Relaxed surfaces of MgTa4O11 (C2)

Miller indices refer to the conventional cell with roughly a = 28.8 Å, b = 4.8 Å, c = 5.6 Å, beta = 104.6°. A slab's termination, or an adsorbate's site, needn't be the most stable one. Unless it was free, the lattice is the bulk crystal's, which may come from another functional.

A (110) slab (6 Mg, 66 O and 24 Ta atoms), relaxed in r2SCAN with the first 44 atoms held:
96
Lattice="5.5969 0 0 -2.0833 14.097 0 0 0 29.7343" pbc="T T F"
O 4.322 5.532 11.666
Ta 3.808 11.572 11.722
O -0.234 2.924 11.783
O 0.284 7.959 12.074
O 1.555 5.495 12.206
Ta 5.302 0.882 12.314
O 2.081 10.633 12.521
O 3.215 7.882 12.728
Mg 1.488 3.441 12.806
O 3.514 13.144 12.772
O -0.765 10.435 13.054
Ta 3.104 5.985 13.254
O 1.433 1.496 13.383
O 0.715 12.982 13.704
Ta -0.789 8.596 13.753
O 3.23 4.164 13.865
O 4.279 1.503 13.951
Ta 1.079 11.14 14.084
O -0.808 6.586 14.3
O 0.298 4.016 14.506
O 0.875 9.093 14.562
Ta 2.434 0.492 14.683
O 1.959 6.439 14.82
O 2.564 11.388 15.136
Ta 4.302 2.998 15.23
O 3.747 9.003 15.289
Ta 0.41 5.624 15.642
O -0.251 11.252 15.602
O -1.133 14 15.59
O 2.639 2.257 15.824
Mg 2.025 8.17 16.078
O 1.682 13.971 16.075
O 4.322 4.706 16.423
O -0.234 2.097 16.539
Ta 3.808 10.745 16.478
O 0.284 7.132 16.83
O 1.555 4.668 16.962
Ta 5.302 0.055 17.07
O 2.081 9.806 17.277
O 3.215 7.056 17.484
O 3.514 12.318 17.528
Mg 1.488 2.615 17.562
O -0.765 9.608 17.81
Ta 3.104 5.158 18.011
O 1.803 6.114 7.481
O 3.594 8.555 7.875
O -0.362 11.076 8.269
Mg 1.667 4.265 8.378
O 1.677 2.35 8.5
Ta 3.023 6.82 8.601
O 0.747 13.688 8.912
O 3.472 4.988 9.054
Ta -0.756 9.38 9.118
O 4.279 2.229 9.217
O -0.601 7.382 9.501
Ta 0.919 11.934 9.484
Ta 2.455 1.352 9.807
O 0.396 4.791 9.796
O 1.007 9.79 9.844
O 2.024 7.232 10.121
O 2.704 12.026 10.205
Ta 4.345 3.643 10.347
O 3.822 9.764 10.597
O 0.977 0.758 10.825
Ta 0.311 6.366 10.936
O 2.635 3.086 11.03
O -0.122 12.109 10.991
O 3.789 0.648 11.331
Mg 2.011 8.922 11.383
O 1.488 0.675 18.036
Ta -0.778 7.805 18.486
O 0.74 12.127 18.463
O 3.372 3.331 18.651
O 4.377 0.588 18.77
Ta 1.046 10.318 18.867
O -0.771 5.792 19.079
O 0.906 8.221 19.304
Ta 0.446 13.895 19.319
O 0.45 3.068 19.379
O 2.058 5.495 19.583
O 2.584 10.633 19.925
O 3.758 8.206 19.969
Ta 4.359 2.296 20.139
O -1.189 13.152 20.076
O 2.684 1.381 20.443
Ta 0.313 4.911 20.359
O -0.1 10.26 20.507
Mg 2.062 7.443 20.861
O 1.468 12.989 20.875
O 4.485 3.857 21.205
Ta 3.746 10.025 21.253
Ta 3.16 13.296 21.399
O 5.176 1.086 21.545
O 0.709 6.127 21.625
O 2.864 8.776 22.215
O 3.623 11.686 22.337

A (001) slab (8 Mg, 88 O and 32 Ta atoms), relaxed in r2SCAN with the first 50 atoms held:
128
Lattice="4.8275 0 0 0 28.6528 0 0 0 25.839" pbc="T T F"
Ta 4.798 1.604 10.916
Ta 2.385 15.93 10.916
O 3.333 11.535 10.978
O 0.919 25.861 10.978
O 1.593 5.107 11.191
O 4.007 19.433 11.191
O 3.925 3.481 11.328
O 1.511 17.807 11.328
Ta 2.437 6.859 11.519
Ta 0.024 21.185 11.519
O 0.779 10.107 11.861
O 3.193 24.433 11.861
O 1.477 2.218 12.127
O 3.35 8.465 12.055
Ta 4.786 12.032 12.137
O 3.891 16.544 12.127
O 0.937 22.792 12.055
Ta 2.372 26.359 12.137
O 3.849 0.889 12.321
O 1.435 15.215 12.321
Ta 2.481 3.864 12.519
Ta 0.068 18.19 12.519
O 0.95 7.256 12.876
O 4.096 13.64 12.92
O 3.364 21.583 12.876
O 1.682 27.966 12.92
O 3.364 5.698 12.963
O 0.95 20.024 12.963
Ta 0.068 9.09 13.32
Ta 2.481 23.416 13.32
O 1.435 12.065 13.518
O 3.849 26.391 13.518
Ta 2.372 0.922 13.702
O 3.891 10.736 13.712
Ta 4.786 15.248 13.702
O 1.477 25.062 13.712
O 0.937 4.488 13.784
O 3.35 18.815 13.784
O 3.193 2.847 13.978
O 0.779 17.173 13.978
Ta 0.024 6.095 14.32
Ta 2.437 20.422 14.32
O 1.511 9.473 14.511
O 3.925 23.799 14.511
O 4.007 7.847 14.648
O 1.593 22.173 14.648
O 0.919 1.419 14.861
Ta 2.385 11.35 14.923
O 3.333 15.746 14.861
Ta 4.798 25.676 14.923
O 4.488 16.168 6.889
O 1.854 1.451 6.959
O 0.747 8.857 7.435
O 2.673 23.13 7.418
O 1.171 12.41 7.925
O 0.965 26.165 8.028
Ta 0.273 10.616 8.166
O 0.496 5.896 8.302
O 3.591 11.71 8.306
O 0.928 18.453 8.348
O 3.224 20.252 8.311
Ta 2.129 24.702 8.33
Ta 0.016 16.872 8.443
O 3.341 27.98 8.385
Ta 2.074 1.141 8.633
Ta 0.189 7.609 8.854
Ta 2.553 21.751 8.898
O 3.916 9.244 9.215
O 3.679 25.189 9.196
Ta 4.568 27.057 9.345
O 3.685 1.718 9.398
Ta 2.325 12.601 9.432
O 1.166 2.621 9.529
O 1.429 10.641 9.543
O 1.293 23.572 9.461
O 3.281 17.156 9.557
Mg 2.308 18.855 9.633
O 0.976 15.736 9.656
Mg 0.241 4.585 9.79
O 0.819 -0.002 9.861
O 3.055 14.261 10.036
O 1.358 20.844 10.114
O 3.8 6.563 10.203
O 1.487 7.904 10.177
O 3.843 22.266 10.182
Mg 2.617 9.711 10.695
O 0.93 12.82 10.827
Mg 4.791 24.138 10.813
O 3.445 27.201 10.876
O 3.344 0.134 15.012
O 1.031 14.406 14.963
Mg 2.377 17.468 15.026
Mg 0.204 3.243 15.144
O 1.386 6.391 15.636
O 3.901 5.05 15.662
O 1.429 19.34 15.657
O 3.772 20.762 15.725
O 0.642 27.345 15.803
Mg 2.655 8.369 16.049
O 3.233 12.956 15.978
Mg 4.721 22.751 16.206
O 3.39 25.87 16.183
O 3.843 2.312 16.296
O 3.579 10.333 16.31
O 0.868 24.451 16.282
Ta 4.738 0.352 16.407
O 1.271 11.236 16.441
O 3.707 18.034 16.378
Ta 2.154 14.55 16.494
O 1.503 3.71 16.624
O 1.265 16.418 16.643
Ta 0.139 19.856 16.941
Ta 2.603 5.345 16.985
Ta 4.488 11.813 17.206
Ta 2.429 24.734 17.396
O 1.177 1.244 17.533
O 2.909 7.058 17.537
O 0.927 13.627 17.454
Ta 4.542 16.905 17.509
O 0.81 21.355 17.529
O 3.342 23.153 17.491
Ta 2.687 2.337 17.673
O 3.378 15.441 17.811
O 3.585 0.543 17.914
O 3.161 4.097 18.404
O 0.259 18.477 18.421
O 4.267 11.503 18.88
O 2.075 25.438 18.951

A (010) slab (10 Mg, 110 O and 40 Ta atoms), relaxed in r2SCAN with the first 54 atoms held:
160
Lattice="5.5969 0 0 1.4303 27.7777 0 0 0 26.4854" pbc="T T F"
O 2.639 3.685 11.622
O 3.514 13.889 11.578
O 4.388 24.093 11.622
O 0.95 1.326 11.794
O 4.322 6.2 11.793
O 5.881 8.66 11.779
O 2.081 11.372 11.761
O 4.947 16.406 11.761
O 1.146 19.117 11.779
O 2.705 21.578 11.793
O 6.077 26.452 11.794
O 3.765 1.38 12.277
O 1.555 6.255 12.331
O 4.831 11.268 12.32
O 2.196 16.51 12.32
O 5.472 21.522 12.331
O 3.262 26.398 12.277
O 5.363 3.65 12.354
O 3.215 8.697 12.436
O 3.812 19.081 12.436
O 1.664 24.128 12.354
O 0.715 13.889 12.525
Ta 5.302 1.729 13.227
Ta 1.079 12.138 13.214
Ta 5.948 15.639 13.214
Ta 1.725 26.049 13.227
Mg 1.488 4.335 13.274
Ta 3.104 6.918 13.28
Ta 4.808 9.576 13.324
Ta 2.219 18.202 13.324
Ta 3.923 20.86 13.28
Mg 5.539 23.443 13.274
O 0 0 13.992
O 0.875 10.204 14.035
O 6.152 17.574 14.035
O 1.433 2.517 14.175
O 3.23 5.229 14.193
O 4.789 7.689 14.206
O 2.564 12.563 14.208
O 4.464 15.215 14.208
O 2.239 20.088 14.206
O 3.797 22.549 14.193
O 5.594 25.26 14.175
O 4.279 2.621 14.733
O 1.959 7.633 14.744
O 5.346 12.509 14.691
O 1.682 15.269 14.691
O 5.068 20.144 14.744
O 2.748 25.156 14.733
O 0.298 5.192 14.849
O 3.747 10.239 14.767
O 3.28 17.539 14.767
O 6.729 22.585 14.849
O 2.798 0 14.938
O 0.76 2.847 6.888
O 6.267 24.93 6.888
O 2.084 5.871 7.308
O 4.943 21.907 7.308
O 3.753 2.464 7.418
O 3.274 25.313 7.418
O 3.56 8.508 7.526
O 5.126 11.106 7.506
O 1.901 16.672 7.506
O 3.468 19.27 7.526
Mg 2.29 3.721 7.726
Mg 4.737 24.056 7.726
O 0.715 13.889 7.754
O 0 0 7.91
Ta 5.355 1.927 8.055
Ta 1.672 25.85 8.055
Ta 3.041 6.809 8.476
Ta 3.986 20.969 8.476
Ta 4.75 9.522 8.614
Ta 0.784 12.122 8.574
Ta 6.243 15.656 8.574
Ta 2.277 18.255 8.614
O 1.447 2.465 9.316
O 3.548 5.151 9.265
O 4.967 7.656 9.322
O 0.941 10.15 9.259
O 2.572 12.399 9.284
O 4.455 15.379 9.284
O 6.086 17.628 9.259
O 2.06 20.122 9.322
O 3.479 22.627 9.265
O 5.58 25.312 9.316
O 4.368 2.533 9.913
O 1.98 7.548 9.866
O 5.047 20.23 9.866
O 2.659 25.244 9.913
O 3.728 10.192 9.991
O 5.331 12.578 9.985
O 1.696 15.2 9.985
O 3.299 17.585 9.991
O 2.798 0 10.072
O 0.379 5.139 10.138
O 6.648 22.639 10.138
Ta 2.415 1.75 10.756
Ta 4.336 4.176 10.839
Ta 2.691 23.601 10.839
Ta 4.612 26.028 10.756
Ta 5.944 6.85 10.873
Mg 1.969 9.422 10.901
Ta 3.636 12.124 10.86
Ta 3.391 15.654 10.86
Mg 5.058 18.356 10.901
Ta 1.083 20.928 10.873
Ta 2.473 1.75 15.637
Ta 0.457 6.903 15.629
Ta 6.571 20.875 15.629
Ta 4.555 26.028 15.637
Ta 4.235 4.281 15.714
Mg 2.015 9.634 15.701
Ta 3.821 12.174 15.687
Ta 3.206 15.604 15.687
Mg 5.012 18.144 15.701
Ta 2.792 23.497 15.714
O 2.574 3.757 16.443
O 4.453 24.02 16.443
O 3.514 13.889 16.461
O 0.961 1.307 16.633
O 4.278 6.226 16.602
O 5.849 8.764 16.552
O 2.015 11.475 16.603
O 5.012 16.303 16.603
O 1.178 19.014 16.552
O 2.749 21.552 16.602
O 6.066 26.47 16.633
O 5.354 3.732 17.088
O 4.661 11.267 17.135
O 2.366 16.51 17.135
O 1.673 24.045 17.088
O 3.65 1.556 17.233
O 1.426 6.44 17.193
O 5.601 21.337 17.193
O 3.378 26.222 17.233
O 3.017 8.868 17.354
O 4.01 18.91 17.354
Ta 4.837 9.492 17.934
Ta 2.19 18.286 17.934
Ta 5.398 1.718 18.046
Ta 3.23 6.892 18.044
Ta 3.797 20.885 18.044
Ta 1.63 26.06 18.046
Mg 1.441 4.331 18.125
Mg 5.586 23.446 18.125
Ta 1.324 12.038 18.29
O 0.715 13.889 18.276
Ta 5.703 15.739 18.29
O 0 0 18.862
O 4.582 7.859 19
O 2.445 19.919 19
O 2.836 5.461 19.058
O 6.034 10.447 19.054
O 0.993 17.33 19.054
O 4.192 22.317 19.058
O 0.677 2.808 19.193
O 2.762 12.036 19.244
O 4.265 15.742 19.244
O 6.35 24.97 19.193

A (11-1) slab (6 Mg, 66 O and 24 Ta atoms), relaxed in r2SCAN with the first 39 atoms held:
96
Lattice="7.3912 0 0 -3.154 13.8967 0 0 0 27.7277" pbc="T T F"
O 3.757 0.142 11.556
Mg 5.354 4.489 11.838
O 4.392 10.36 11.817
Ta 1.637 4.468 11.887
O 3.423 5.359 12.225
O -0.182 8.864 12.185
O 4.723 2.694 12.545
O 1.076 6.377 12.504
O 0.337 1.56 12.67
Ta -0.818 7.106 12.811
Ta 2.957 7.161 12.877
O -1.833 12.759 12.971
O 4.749 7.833 13.148
O 1.117 11.466 13.066
O 2.265 8.87 13.429
O 6.072 5.443 13.641
O 1.498 3.865 13.695
Mg 4.184 9.778 13.84
Ta 0.444 9.801 13.867
O 5.258 0.227 14.099
O 2.759 1.554 14.122
O -1.302 10.477 14.245
Ta 4.532 1.986 14.325
Ta 0.881 1.967 14.38
O 3.637 11.619 14.497
O -0.148 7.937 14.586
O 6.513 2.874 14.822
O 2.867 6.508 14.757
Ta -1.827 12.42 14.881
Ta 1.93 12.4 14.918
O 4.151 3.945 15.014
O 0.604 0.264 15.21
O -0.042 12.778 15.154
Mg 2.201 4.611 15.492
Ta 5.875 4.591 15.541
O 1.239 10.483 15.47
O 4.056 8.987 15.838
O 0.27 5.482 15.879
O 5.314 6.5 16.158
O 3.312 4.071 7.431
O 1.72 6.273 7.574
Mg 1.421 4.376 8.242
O -0.982 5.525 8.157
Ta 4.692 4.574 8.426
O 2.95 8.799 8.569
O 0.531 2.801 8.945
O 4.201 6.356 8.921
O 3.531 1.43 8.975
Ta 2.233 7.099 9.079
Ta -1.277 7.094 9.338
O 0.419 7.921 9.415
O 4.37 11.371 9.496
O -1.969 8.802 9.614
O 1.798 5.392 10.035
O 4.617 3.813 10.078
Ta 3.572 9.82 10.122
Mg -0.12 9.716 10.318
O 0.997 0.157 10.408
O 5.899 1.511 10.386
O 1.754 10.589 10.365
Ta 3.99 1.816 10.609
Ta 0.285 1.962 10.561
O -0.552 11.617 10.721
O 2.977 7.919 10.991
O -1.35 6.375 11.06
O 2.273 2.788 11.151
Ta -2.373 12.344 11.184
O -0.121 3.876 11.394
Ta 1.251 12.29 11.365
O 3.045 12.712 11.39
O 1.544 2.74 16.265
O 4.676 1.636 16.392
Ta -0.235 7.33 16.368
O -2.121 11.491 16.613
O 2.481 12.95 16.607
Ta 3.374 7.118 16.657
O 1.493 7.889 16.95
O 2.88 5.467 17.182
O -0.859 8.893 17.2
O 5.653 3.964 17.32
Ta 4.554 9.828 17.54
Mg 0.956 9.955 17.454
O 1.873 0.213 17.933
Ta 1.566 2 17.971
Ta 5.08 2.231 18.043
O 2.82 10.583 17.982
O 4.056 8.047 18.185
Ta 2.341 12.583 18.429
O -0.223 2.186 18.507
O 0.555 11.743 18.456
O 3.277 2.645 18.656
O 5.018 0.474 18.873
Ta -1.36 12.34 19.027
O -1.867 10.485 19.083
O 4.034 12.693 19.147
O -0.921 12.842 20.612
